Relaxed structures: AuOs on amorphous SiO2

The learned potential PET-MAD made the oxide and the electrode by melting and quenching. DFT then relaxed the atoms toward forces of 0.1 eV/Å.

A periodic stack of oxide and electrode (Au39O68Os39Si34), relaxed in r2SCAN:
180
Lattice="10.5 0 0 0 10.5 0 0 0 26.5395" pbc="T T T"
O 1.657 3.517 0.02
Si 5.249 1.409 0.084
Si 2.108 7.629 0.169
O 6.381 8.016 0.214
O 1.63 6.085 0.339
O 3.825 2.087 0.384
Si 4.909 8.752 0.362
O 8.841 9.183 0.413
O 8.168 3.512 0.616
Si 2.624 2.871 1.119
Si 7.763 8.202 1.084
O 6.323 1.702 1.247
O 1.727 8.607 1.408
O 8.579 6.857 1.571
Si 7.681 2.414 1.767
O 1.656 1.882 1.942
O 4.548 8.863 1.923
O 8.784 1.26 2.128
O 3.256 3.952 2.16
O 7.224 8.859 2.451
Si 1.458 9.171 2.926
O 10.383 9.678 2.904
Si 5.707 9.016 2.995
Si 8.864 6.489 3.123
O 7.289 3.089 3.201
Si 9.462 0.451 3.392
Si 1.611 1.518 3.521
O 2.235 10.493 3.521
O 10.05 5.407 3.592
O 5.705 10.486 3.644
Si 3.391 3.923 3.782
O 7.478 6.01 3.827
O 2.029 7.942 3.84
O 5.409 7.812 3.998
O 0.076 1.451 4.06
O 4.887 3.519 4.211
O 9.508 7.604 4.188
O 2.419 2.701 4.303
O 3.069 5.424 4.334
O 8.285 0.051 4.472
Si 6.398 3.102 4.569
Si 6.711 0.158 4.91
Si 2.57 6.86 4.927
Si 10.197 6.328 5.006
O 6.454 1.681 5.385
Si 7.463 5.709 5.441
O 6.986 4.185 5.615
Si 5.387 7.897 5.6
O 1.146 6.483 5.694
O 3.783 7.519 5.855
O 6.139 9.398 5.874
O 8.997 5.854 6.022
O 6.404 6.744 6.147
Au 3.241 10.462 8.195
Au 3.28 4.614 8.257
Au 6.121 10.261 8.272
Au 4.737 2.198 8.467
Au 0.936 9.193 8.459
Au 8.616 9.246 8.469
Au 7.507 2.18 8.617
Au 1.943 2.223 8.762
Au 8.397 4.706 8.937
Au 6.967 7.022 8.892
Au 4.487 8.166 8.908
Au 10.011 1.077 8.988
Au 0.563 4.482 9.14
Au 9.915 6.966 9.093
Au 5.734 4.527 9.431
Au 2.172 6.881 9.374
Os 7.784 0.212 10.628
Os 4.799 0.011 10.669
Os 2.52 9.336 10.835
Os 2.745 4.585 10.933
Au 9.17 3.006 10.958
Os 4.717 6.491 11.044
Os 6.465 8.575 11.043
Os 6.325 2.197 11.148
Os 3.753 2.406 11.126
Au 10.252 9.218 11.066
Au 1.142 1.253 11.37
Os 8.41 6.65 11.399
Os 0.318 5.063 11.861
Os 6.401 4.679 12.054
Os 2.395 6.881 12.178
Os 4.357 8.684 12.563
Os 9.162 0.797 12.671
Os 6.337 0.229 12.866
Os 3.454 0.516 12.851
Os 8.233 8.767 12.879
Os 6.333 7.01 12.996
Os 10.332 7.203 13.036
Os 2.286 3.189 13.172
Os 4.099 5.221 13.158
Os 5.018 2.809 13.261
Os 7.608 2.677 13.382
Os 8.521 5.182 13.362
Os 1.7 9.062 13.383
Os 10.2 3.152 13.569
Os 1.094 0.986 14.197
Os 1.439 5.437 14.168
Os 3.174 7.349 14.558
Os 9.881 9.591 14.577
Os 4.708 9.974 14.854
Au 6.245 4.671 15.002
Os 8.584 7.312 15.013
Os 3.45 1.814 15.096
Os 7.35 9.746 15.146
Os 9.072 1.391 15.242
Os 6.206 1.594 15.216
Au 5.751 7.433 15.498
Os 0.806 7.696 15.493
Os 1.211 3.038 15.641
Os 2.462 9.716 15.711
Au 3.485 4.589 15.791
Au 9.658 4.885 15.768
Au 7.612 3.269 17.004
Au 9.794 9.908 17.387
Au 4.637 0.866 17.507
Au 1.952 1.044 17.637
Au 7.339 0.66 17.698
Au 1.954 6.282 17.684
Au 7.284 8.427 17.68
Au 4.525 8.744 17.727
Au 9.994 2.088 17.78
Au 4.985 3.457 17.848
Au 4.709 6.106 17.831
Au 9.82 7.253 17.791
Au 7.414 5.745 18.014
Au 2.089 3.667 18.187
Au 1.768 8.887 18.166
Au 9.998 4.682 18.469
O 3.108 9.869 20.507
O 7.686 0.579 20.68
O 3.164 2.251 20.66
O 4.46 4.722 20.655
O 4.857 7.473 20.798
O 9.807 9.293 20.86
O 5.658 2.441 21.158
Si 4.349 8.996 21.172
O 5.434 10.22 21.209
Si 2.769 0.8 21.281
O 1.162 0.781 21.422
Si 4.26 3.254 21.354
Si 6.35 1.038 21.507
Si 8.447 9.928 21.545
Si 4.773 6.032 21.601
Si 0.212 10.116 21.985
O 7.383 8.882 22.2
O 6.081 5.546 22.513
O 3.503 6.098 22.625
O 9.362 0.219 22.69
O 3.561 0.786 22.728
O 3.808 8.723 22.684
O 3.753 3.546 22.886
O 6.919 1.259 23.021
O 1.02 9.191 23.023
Si 3.449 4.916 23.74
Si 6.796 8.78 23.732
Si 3.963 9.997 23.658
O 6.136 7.391 24.146
O 5.557 9.837 24.055
Si 6.151 5.783 24.163
Si 7.267 1.774 24.508
O 8.25 3.061 24.501
O 2.016 4.967 24.486
O 8.181 8.916 24.544
Si 1.276 9.417 24.606
O 4.742 5.164 24.732
O 2.783 10.04 24.787
O 7.391 5.31 25.129
O 5.84 2.043 25.246
O 0.026 10.256 25.221
O 1.273 8.016 25.377
O 8.068 0.76 25.489
Si 8.962 9.931 25.524
Si 8.483 4.18 25.663
O 10.021 4.773 25.654
Si 1.152 4.875 25.876
O 3.7 7.839 26.322
O 5.028 10.308 26.472

A periodic stack of oxide and electrode (Au39O68Os39Si34), relaxed in r2SCAN:
180
Lattice="10.5 0 0 0 10.5 0 0 0 27.3949" pbc="T T T"
O 1.787 6.555 0.017
O 3.921 0.612 0.201
O 3.004 4.228 0.652
O 5.587 9.15 0.943
O 10.371 8.19 1.113
Si 6.991 8.374 1.077
Si 0.853 6.917 1.3
O 8.137 9.455 1.416
Si 4.56 10.298 1.413
O 0.019 5.536 1.514
O 2.003 1.97 1.938
O 10.352 0.232 1.973
Si 9.614 9.293 2.047
Si 2.756 3.43 2.063
O 3.306 9.496 2.058
O 6.845 7.225 2.249
O 5.32 0.912 2.319
O 10.209 2.946 2.435
Si 0.561 1.548 2.607
O 1.756 7.367 2.587
Si 0.198 4.473 2.731
O 4.136 3.173 2.854
O 1.802 4.352 3.001
O 4.286 7.162 2.962
Si 3.047 8.22 3.016
Si 5.775 7.559 3.417
Si 4.878 1.896 3.515
O 9.399 8.724 3.559
O 5.889 9.199 3.702
O 9.977 5.233 3.928
O 0.818 1.075 4.158
O 6.113 2.525 4.368
O 3.948 1.012 4.503
O 2.938 8.897 4.489
O 8.843 2.52 4.618
O 7.586 4.798 4.968
O 6.055 7.254 5.016
Si 7.387 3.163 5.071
Si 9.166 8.608 5.164
Si 9.102 5.414 5.256
Si 6.173 8.899 5.307
Si 3.533 10.172 5.314
O 9.173 7.017 5.598
Si 0.695 0.459 5.655
O 7.717 9.23 5.67
O 10.325 9.58 5.784
O 4.922 9.637 6.069
O 2.226 0.153 6.192
Si 9.37 2.752 6.189
O 9.811 4.337 6.308
O 10.474 1.637 6.557
O 7.751 2.736 6.66
Au 3.985 6.148 7.632
Au 1.292 5.984 7.956
Au 6.705 6.153 8.273
Au 6.002 0.751 8.458
Au 3.307 0.751 8.654
Au 3.993 3.552 8.743
Au 1.19 8.65 8.76
Au 6.8 3.542 9.044
Au 8.569 0.108 9.241
Au 9.297 5.295 9.255
Au 6.51 8.698 9.432
Au 0.74 0.731 9.491
Au 3.775 8.54 9.466
Au 1.376 3.808 9.642
Au 9.225 8.025 9.824
Au 9.372 2.704 10.136
Au 4.514 5.877 10.218
Au 1.154 6.462 10.611
Os 4.53 1.838 10.75
Os 6.913 1.531 10.888
Os 7.324 6.356 10.944
Os 2.804 10.484 11.351
Os 0.625 9.083 11.467
Os 3.45 3.865 11.687
Os 7.394 3.905 11.719
Os 1.291 2.185 11.854
Os 5.273 7.972 11.856
Os 7.634 9.504 11.957
Os 9.628 0.634 12.063
Os 5.278 10.42 12.437
Os 9.3 5.634 12.453
Os 3.216 6.35 12.632
Os 1.164 4.647 12.713
Os 5.631 5.494 12.718
Os 9.499 3.031 13.07
Os 0.886 7.208 13.146
Os 3.066 8.789 13.14
Os 3.411 1.685 13.206
Os 7.472 1.281 13.293
Os 5.609 2.991 13.348
Os 7.376 7.341 13.313
Os 1.265 0.102 13.477
Os 9.525 8.945 13.605
Os 3.252 4.23 14.159
Os 7.796 4.772 14.296
Os 1.205 2.656 14.357
Os 5.066 7.495 14.378
Os 6.86 9.578 14.478
Os 9.537 0.892 14.618
Os 4.285 10.086 14.795
Os 9.551 6.532 14.874
Os 0.941 5.126 15.246
Os 5.436 4.843 15.304
Os 6.977 2.592 15.471
Au 1.289 8.337 15.512
Os 9.535 3.252 15.739
Au 4.157 2.306 15.829
Os 7.113 6.914 15.879
Au 2.13 0.403 16.138
Au 3.246 6.331 16.057
Au 9.018 8.977 16.252
Au 5.998 0.443 16.838
Os 7.735 4.711 16.867
Au 1.615 3.072 17.098
Au 3.932 8.933 17.207
Au 10.315 0.918 17.344
Au 1.068 6.245 17.813
Au 8.019 2.08 18.017
Au 5.566 3.297 17.984
Au 6.608 8.518 18.043
Au 5.537 6.078 18.072
Au 1.216 9.065 18.245
Au 8.898 6.776 18.252
Au 9.804 4.163 18.401
Au 3.272 4.601 18.565
Au 9.088 9.539 18.931
Au 3.244 7.306 19.215
Au 6.721 0.217 19.565
O 0.552 3.55 20.369
O 2.863 2.364 21.015
O 6.538 5.919 21.211
O 5.356 1.275 21.29
O 0.664 0.931 21.386
Si 1.291 2.422 21.353
O 0.412 8.633 21.498
Si 0.13 4.475 21.696
O 9.015 4.513 21.732
Si 4.281 2.47 21.751
O 4.939 3.914 21.765
O 0.674 5.983 21.965
Si 7.93 5.676 22.074
O 8.79 7.044 22.138
Si 0.557 10.076 22.274
Si 5.646 5.204 22.419
Si 10.38 7.348 22.354
O 0.938 3.396 22.65
Si 5.262 0.614 22.804
O 4.546 9.669 22.899
O 1.907 9.977 23.165
O 9.697 10.115 23.19
O 4.186 1.802 23.256
O 7.029 5.062 23.335
O 4.502 5.926 23.279
O 6.633 0.705 23.643
O 0.012 7.79 23.942
Si 3.244 9.432 23.875
O 3.135 7.874 24.28
Si 9.545 9.03 24.417
O 8.092 8.341 24.61
O 0.222 1.942 24.704
Si 4.194 6.707 24.666
O 5.584 7.41 25.133
O 3.529 10.278 25.206
Si 6.708 0.821 25.275
Si 6.842 8.28 25.638
O 8.167 1.403 25.7
O 9.934 9.963 25.706
Si 9.773 1.101 25.781
O 5.404 1.667 25.758
O 3.562 5.681 25.769
O 2.7 2.144 25.905
Si 1.152 2.603 25.92
O 6.463 9.838 25.867
Si 3.9 1.081 26.075
O 1.276 4.222 26.095
Si 2.417 5.165 26.823
O 0.13 1.824 27.013
O 7.304 7.658 27.06

A periodic stack of oxide and electrode (Au39O68Os39Si34), relaxed in r2SCAN:
180
Lattice="10.5 0 0 0 10.5 0 0 0 27.6069" pbc="T T T"
Si 2.066 5.769 0.13
O 10.317 2.529 0.289
Si 0.629 9.964 0.273
Si 9.899 7.054 0.618
O 0.072 8.51 0.628
O 0.558 5.924 0.722
O 2.951 4.905 1.196
O 5.452 8.722 1.216
Si 3.022 3.271 1.302
O 0.63 0.407 1.582
Si 0.317 1.994 1.756
O 8.787 7.074 1.776
O 4.336 2.644 1.978
O 1.696 2.77 2.098
O 6.108 0.633 2.319
Si 5.875 9.52 2.558
O 9.652 2.197 2.862
Si 5.348 1.916 3.001
O 7.28 8.862 3.117
Si 8.415 7.686 3.221
O 4.532 9.369 3.484
O 6.268 3.114 3.604
O 9.857 8.041 3.949
O 7.795 6.453 4.053
O 2.172 0.379 4.301
O 4.606 1.259 4.289
Si 9.456 2.668 4.413
O 9.457 4.3 4.377
O 3.622 4.656 4.405
Si 3.73 10.395 4.476
O 1.337 6.132 4.638
Si 8.561 5.462 5.074
Si 0.244 7.275 5.105
O 0.211 2.057 5.193
O 8.032 2.272 5.169
Si 6.712 3.279 5.171
Si 2.792 5.788 5.294
Si 1.577 1.274 5.587
Si 3.721 3.638 5.737
O 3.44 7.2 5.715
O 2.753 2.387 5.812
O 7.318 4.678 5.768
O 9.598 6.405 5.931
O 1.131 8.354 5.921
O 3.694 9.685 5.932
O 5.286 3.191 6.012
Si 2.714 8.484 6.489
O 2.95 4.81 6.642
O 1.384 0.429 6.91
Au 5.117 7.536 8.409
Au 5.051 2.123 8.541
Au 10.209 9.335 8.613
Au 7.424 9.25 8.665
Au 2.392 0.872 8.799
Au 8.026 4 8.78
Au 0.025 6.704 8.904
Au 2.47 8.595 8.871
Au 7.578 1.383 9.037
Au 0.326 3.996 9.009
Au 5.368 4.793 9.09
Au 7.71 6.647 9.075
Au 2.797 5.936 9.324
Au 10.226 1.45 9.48
Au 4.882 10.051 9.52
Au 2.956 3.314 9.948
Os 9.356 5.318 10.939
Os 8.919 9.891 10.93
Au 5.485 6.847 11.03
Os 5.345 2.619 11.149
Os 1.075 10.05 11.108
Os 1.284 7.383 11.296
Os 3.351 0.887 11.411
Os 7.652 3.687 11.501
Os 1.249 4.688 11.602
Os 7.459 1.152 11.802
Os 1.195 2.164 11.78
Os 3.307 8.813 11.793
Au 8.105 7.457 11.904
Au 6.067 9.385 11.95
Os 3.306 5.933 12.272
Os 5.534 4.586 12.622
Os 9.77 0.902 12.853
Os 3.451 3.023 12.96
Os 10.322 8.871 12.98
Os 9.895 3.746 13.134
Os 10.327 6.24 13.194
Os 5.269 1.216 13.277
Os 2.043 10.266 13.487
Os 7.874 5.235 13.727
Os 2.062 7.631 13.768
Os 7.387 2.687 13.863
Au 5.987 7.21 13.889
Au 7.924 9.323 14.132
Os 1.689 4.726 14.156
Os 4.289 9.413 14.231
Os 1.164 2.073 14.298
Os 4.088 5.379 14.695
Os 5.184 3.205 14.979
Os 3.403 1.304 15.111
Os 10.379 10.36 15.117
Os 9.317 2.301 15.274
Os 9.845 4.982 15.423
Os 0.002 7.714 15.376
Os 8.12 6.893 15.639
Au 6.197 0.237 15.661
Os 2.289 9.197 15.87
Os 4.363 7.597 15.999
Os 7.362 4.346 16.06
Os 2.122 6.412 16.112
Au 1.678 3.514 16.585
Os 5.272 5.239 16.904
Au 8.429 9.584 16.935
Au 7.66 1.778 17.447
Au 4.897 2.03 17.406
Au 6.499 7.706 17.617
Au 10.329 1.568 17.715
Au 2.432 0.935 17.754
Au 4.668 9.777 17.845
Au 9.411 4.214 18.036
Au 9.517 7.077 17.98
Au 0.541 9.373 17.962
Au 2.843 7.822 18.422
Au 3.455 4.001 18.612
Au 1.253 5.589 18.595
Au 6.371 3.784 18.917
Au 4.873 6.234 19.398
Au 7.654 6.068 19.612
O 7.157 1.849 20.55
O 9.553 3.022 20.74
O 9.661 0.333 20.968
Si 8.734 1.667 21.127
O 10.149 8.143 21.227
O 0.268 5.413 21.42
Si 9.95 4.075 21.906
O 5.602 0.374 22.03
Si 9.909 9.57 22.002
Si 6.551 1.691 22.117
Si 0.252 6.9 22.114
O 8.121 1.668 22.649
O 1.739 7.351 22.591
O 8.635 4.621 22.718
O 8.526 9.46 22.829
O 3.469 9.332 22.881
O 0.758 9.743 22.939
O 0.287 3.162 22.964
O 5.753 2.724 23.094
Si 4.831 10.113 23.261
O 9.804 6.813 23.436
Si 2.021 8.762 23.369
O 6.004 9.104 23.8
Si 9 5.531 24.028
Si 7.569 9.495 24.118
O 4.397 0.812 24.282
Si 4.997 2.322 24.5
Si 0.111 3.205 24.58
O 7.5 0.456 24.793
O 3.924 3.449 24.897
O 10.059 4.693 24.929
O 7.698 5.981 24.863
O 2.077 8.485 24.97
O 1.507 2.758 25.213
O 8.214 8.523 25.209
O 9.569 2.196 25.261
O 5.936 2.208 25.814
Si 2.71 3.488 25.971
Si 7.834 7.166 25.975
Si 6.905 0.981 26.205
O 2.207 4.982 26.319
O 4.319 8.762 26.314
Si 2.741 8.555 26.454
O 10.185 0.147 26.759
Si 9.555 1.638 26.773
O 6.499 7.455 26.818
O 9.097 6.754 26.868
O 6.296 10.202 26.939
O 8.009 1.573 27.207
Si 5.64 8.771 27.229
O 2.113 9.803 27.264
O 3.039 2.73 27.362
O 2.581 7.247 27.387

A periodic stack of oxide and electrode (Au39O68Os39Si34), relaxed in r2SCAN:
180
Lattice="10.5 0 0 0 10.5 0 0 0 26.793" pbc="T T T"
Si 7.933 4.001 0.171
O 6.647 4.974 0.179
Si 5.116 5.411 0.457
O 0.632 2.788 0.633
O 9.284 4.757 0.633
O 3.165 1.997 0.82
O 9.244 9.564 0.961
O 7.759 2.754 1.192
O 1.286 5.313 1.197
Si 3.973 8.069 1.236
Si 0.129 4.178 1.312
O 4.99 6.81 1.272
O 4.429 4.265 1.356
O 2.531 7.595 1.799
Si 4.112 2.777 1.863
O 10.373 7.394 1.927
O 5.465 1.904 1.962
Si 1.29 6.634 2.144
O 4.553 9.267 2.145
Si 9.713 8.812 2.314
Si 6.944 2.282 2.504
O 10.36 3.975 2.903
O 3.275 2.939 3.235
O 8.376 8.751 3.22
O 0.366 9.545 3.185
O 7.787 1.12 3.295
O 6.703 3.469 3.599
O 7.63 6.229 3.582
O 1.299 6.074 3.68
Si 4.833 9.443 3.709
O 1.109 1.41 3.767
O 5.266 0.45 4.129
Si 7.435 7.787 4.086
Si 0.455 4.777 4.193
O 5.938 8.354 4.162
Si 2.211 2.461 4.336
Si 0.532 0.048 4.433
O 3.438 9.318 4.525
Si 8.225 0.987 4.88
O 1.45 3.75 4.965
O 9.598 0.244 5.109
O 9.704 5.242 5.11
Si 8.209 5.841 5.092
Si 6.913 3.345 5.208
O 3.023 1.579 5.418
O 8.297 2.514 5.431
O 8.043 7.404 5.588
Si 5.601 0.818 5.695
O 1.463 10.094 5.713
Si 3.061 10.453 5.653
O 7.114 0.225 5.812
O 5.705 2.444 5.843
O 7.138 4.829 5.791
O 4.464 0.001 6.564
Au 1.957 6.029 7.717
Au 9.977 6.972 8.182
Au 1.177 0.701 8.332
Au 4.252 4.732 8.424
Au 8.128 5.036 8.372
Au 9.676 2.708 8.527
Au 1.792 3.422 8.592
Au 7.741 0.889 8.964
Au 6.284 3.1 8.961
Au 7.261 7.665 9.031
Au 1.764 8.437 8.978
Au 3.732 1.474 9.197
Au 5.498 9.789 9.19
Au 4.346 7.327 9.32
Au 9.605 9.484 9.266
Au 2.274 5.739 10.435
Au 6.203 5.439 10.466
Au 9.498 4.501 10.662
Os 1.276 10.415 10.814
Au 9.298 7.225 10.888
Os 5.888 1.33 11.027
Os 9.46 1.509 11.075
Os 3.595 9.343 11.114
Au 4.168 3.624 11.156
Os 7.376 9.627 11.217
Os 1.293 2.935 11.296
Os 5.651 7.653 11.933
Os 1.466 8.067 11.853
Os 3.246 1.162 11.995
Os 7.272 3.392 12.014
Os 9.774 9.653 12.245
Os 0.794 5.138 12.623
Os 7.623 6.054 12.761
Os 7.673 1.04 12.91
Os 3.51 5.707 12.894
Os 0.72 1.142 13.01
Os 9.691 3.184 13.038
Os 5.355 10.192 12.993
Os 5.36 2.327 13.387
Os 3.637 8.244 13.39
Os 9.786 7.197 13.497
Os 2.487 3.241 13.613
Os 7.387 8.631 13.728
Os 1.098 9.2 14.085
Os 5.566 6.641 14.242
Os 3.116 0.118 14.273
Os 7.072 4.198 14.374
Os 1.634 6.641 14.417
Os 4.484 4.373 14.72
Os 9.299 10.431 14.754
Os 10.145 4.985 14.936
Os 6.775 0.526 15.138
Os 0.573 2.541 15.201
Os 8.095 6.562 15.261
Os 5.267 8.978 15.342
Os 8.561 2.478 15.405
Os 10.092 8.213 15.838
Os 2.106 4.569 15.851
Au 3.374 2.047 16.026
Au 3.558 7.06 16.224
Au 1.155 0.148 16.376
Os 7.773 9.008 16.399
Au 6.028 2.718 16.503
Au 7.984 4.58 17.217
Au 6.123 6.826 17.266
Au 4.938 0.206 17.461
Au 4.452 4.603 17.506
Au 1.49 8.266 17.739
Au 10.145 2.181 17.795
Au 0.104 4.979 17.814
Au 7.692 1.018 17.851
Au 8.881 7.081 18.128
Au 2.185 3.102 18.307
Au 9.723 9.772 18.336
Au 2.472 0.385 18.718
Au 2.473 5.992 18.725
Au 4.042 8.418 18.742
Au 6.793 9.063 18.863
O 5.428 3.805 19.905
O 8.042 3.244 20.829
O 0.378 3.181 20.996
Si 4.28 3.377 21.05
O 3.214 2.092 21.093
Si 6.608 3.989 21.087
O 2.976 4.412 21.183
O 9.474 1.004 21.252
O 0.417 9.097 21.284
O 6.893 5.549 21.447
Si 9.402 2.613 21.501
Si 1.945 3.133 21.51
O 9.114 6.949 21.591
Si 10.229 10.374 22.11
O 5.509 3.362 22.18
Si 10.095 8.04 22.257
Si 7.862 6.355 22.462
O 9.264 9.322 22.935
O 9.191 2.848 23.085
O 1.765 2.946 23.104
O 0.73 0.575 23.167
O 7.226 7.628 23.229
O 0.456 7.282 23.397
O 8.38 5.317 23.579
O 2.615 5.229 23.755
Si 9.102 4.016 24.198
O 3.788 7.499 24.172
Si 1.668 4.033 24.27
O 5.513 9.484 24.289
Si 6.848 8.515 24.528
O 0.123 4.407 24.586
Si 0.951 0.176 24.727
O 1.607 9.204 24.754
Si 3.166 6.2 24.897
Si 0.857 7.775 24.9
Si 4.666 8.401 25.179
O 8.235 3.49 25.45
O 7.879 9.351 25.404
O 10.05 0.163 25.524
O 1.877 1.154 25.567
O 6.032 7.542 25.564
O 2.351 3.606 25.659
O 1.818 6.729 25.651
O 10.04 7.996 25.799
O 4.234 5.549 25.898
Si 9.287 9.392 26.152
O 3.856 8.711 26.538
Si 1.979 2.367 26.612

A periodic stack of oxide and electrode (Au39O68Os39Si34), relaxed in r2SCAN:
180
Lattice="10.5 0 0 0 10.5 0 0 0 27.5235" pbc="T T T"
O 4.919 4.315 0.115
Si 10.442 6.018 0.229
O 0.56 1.721 0.398
Si 10.13 3.071 0.522
O 3.822 7.95 0.644
O 6.584 9.488 0.721
O 0.196 4.539 0.853
O 0.097 9.645 0.909
O 9.982 7.096 1.355
Si 4.815 5.067 1.526
O 6.04 6.202 1.633
O 8.999 2.865 1.676
O 3.32 5.664 1.728
Si 3.172 7.283 1.954
Si 0.203 8.422 1.977
O 5.635 0.798 2.16
O 1.719 7.922 2.234
Si 6.733 10.062 2.193
O 8.233 0.116 2.472
O 5.418 4.291 2.865
O 8.079 4.999 3.026
Si 8.848 3.579 3.125
Si 6.552 5.508 3.05
O 4.067 7.581 3.234
O 6.44 8.899 3.3
O 10.036 8.989 3.358
Si 4.799 1.072 3.493
Si 9.321 10.428 3.677
O 0.01 1.069 3.793
O 3.454 1.942 3.759
O 10.327 3.698 3.811
O 4.327 10.099 3.996
O 7.999 2.636 4.111
Si 5.392 7.897 4.076
O 6.262 6.521 4.273
O 5.853 1.586 4.591
Si 0.204 2.414 4.741
O 8.446 0.175 5.051
Si 3.003 1.827 5.354
O 1.632 2.616 5.433
Si 8.224 1.757 5.47
O 4.768 8.294 5.569
Si 4.203 9.821 5.605
O 2.852 0.244 5.851
O 9.67 2.283 5.992
Si 5.61 1.646 6.208
O 4.202 2.481 6.283
O 5.318 0.073 6.55
O 7.115 2.069 6.624
Au 1.73 6.143 8.11
Au 1.298 8.952 8.206
Au 6.355 9.072 8.384
Au 0.58 1.198 8.487
Au 9.104 9.661 8.721
Au 9.703 6.932 8.766
Au 3.761 7.803 8.819
Au 2.99 2.413 8.916
Au 10.231 4.089 8.86
Au 7.122 6.524 9.299
Au 5.683 1.914 9.401
Au 8.563 1.877 9.496
Au 3.716 10.423 9.691
Au 4.692 5.555 10.164
Au 2.132 4.543 10.287
Au 7.13 3.955 10.518
Os 7.055 10.389 10.648
Os 5.596 8.26 10.845
Au 0.962 10.028 10.79
Au 1.036 7.11 10.895
Au 0.47 2.344 11.028
Os 9.02 8.375 11.218
Au 9.411 5.395 11.283
Os 3.181 8.481 11.568
Au 3.817 2.015 11.653
Os 6.611 6.325 12.095
Os 9.029 0.368 12.18
Os 6.892 1.802 12.449
Os 5.045 10.248 12.39
Os 3.196 5.972 12.469
Os 5.176 4.273 12.642
Os 7.304 9 12.836
Os 2.252 3.729 12.934
Os 0.22 8.918 13.176
Os 2.517 10.315 13.238
Os 10.182 3.584 13.278
Os 7.772 4.182 13.315
Os 4.92 7.795 13.323
Os 0.678 6.205 13.457
Os 0.494 1.244 13.603
Os 8.629 6.79 13.566
Os 2.517 7.882 14.061
Os 6.462 0.377 14.528
Au 3.495 1.867 14.665
Os 8.487 2.009 14.658
Os 5.974 2.976 14.666
Os 6.277 5.77 14.655
Os 8.874 9.939 14.696
Os 3.795 4.645 14.764
Os 4.192 9.654 15.13
Os 6.647 8.344 15.175
Os 1.304 3.544 15.259
Os 9.838 5.179 15.318
Os 10.296 7.699 15.375
Os 1.082 10.008 15.456
Os 4.273 7.026 15.73
Os 1.813 6.06 15.902
Os 10.452 1.694 16.144
Os 7.739 4.035 16.084
Os 8.103 6.768 16.393
Au 5.305 1.295 16.802
Os 2.517 8.592 16.852
Au 7.56 9.942 17.126
Au 5.167 4.358 17.272
Au 2.195 0.932 17.692
Au 10.232 3.979 17.742
Au 2.493 3.684 17.8
Au 8.36 1.955 17.872
Au 10.262 9.928 17.941
Au 0.127 6.779 17.962
Au 5.767 7.404 18.089
Au 3.203 6.254 18.341
Au 7.657 5.291 18.497
Au 4.316 9.743 18.498
Au 8.373 8.018 18.881
Au 4.344 2.217 19.125
Au 1.844 8.499 19.345
Au 6.528 0.573 19.418
O 7.931 4.108 20.47
O 10.336 5.493 20.747
O 10.421 2.778 20.773
Si 9.52 4.096 21.031
O 1.094 0.355 21.684
O 1.133 7.99 21.735
Si 0.559 6.407 21.932
Si 0.203 1.714 21.988
Si 7.384 4.496 22.011
O 8.239 8.552 22.028
O 7.292 6.11 22.067
O 9.207 0.997 22.176
O 1.704 5.362 22.44
O 6.052 3.789 22.546
O 8.878 4.058 22.587
Si 0.997 9.455 22.554
Si 8.684 10.012 22.687
Si 8.298 7.124 22.846
O 9.842 6.641 22.948
O 0.98 2.741 23.086
O 3.485 3.529 23.318
Si 1.942 4.064 23.429
O 10.078 9.494 23.375
O 7.283 10.314 23.409
Si 5.036 3.235 23.71
O 2.081 9.641 23.73
O 5.376 1.647 23.923
O 7.841 7.011 24.386
Si 6.686 0.857 24.468
O 7.891 1.913 24.776
O 1.702 4.826 24.884
O 1.215 7.609 24.994
O 5.357 3.983 25.092
Si 1.676 9.179 25.237
Si 1.927 6.267 25.628
O 6.456 0.024 25.835
O 3.508 6.609 25.788
Si 8.025 6.697 25.961
O 0.642 10.205 25.977
O 3.031 9.202 26.099
O 5.478 8.201 26.174
Si 8.264 2.143 26.33
O 6.94 5.566 26.4
Si 6.082 4.198 26.515
O 9.43 6.086 26.492
O 9.46 3.199 26.562
Si 3.959 7.967 26.572
O 7.967 8.21 26.562
Si 6.662 9.158 26.696
O 6.94 2.874 26.943
O 8.876 0.736 26.963
O 1.408 6.325 27.158
Si 10.436 0.307 27.325
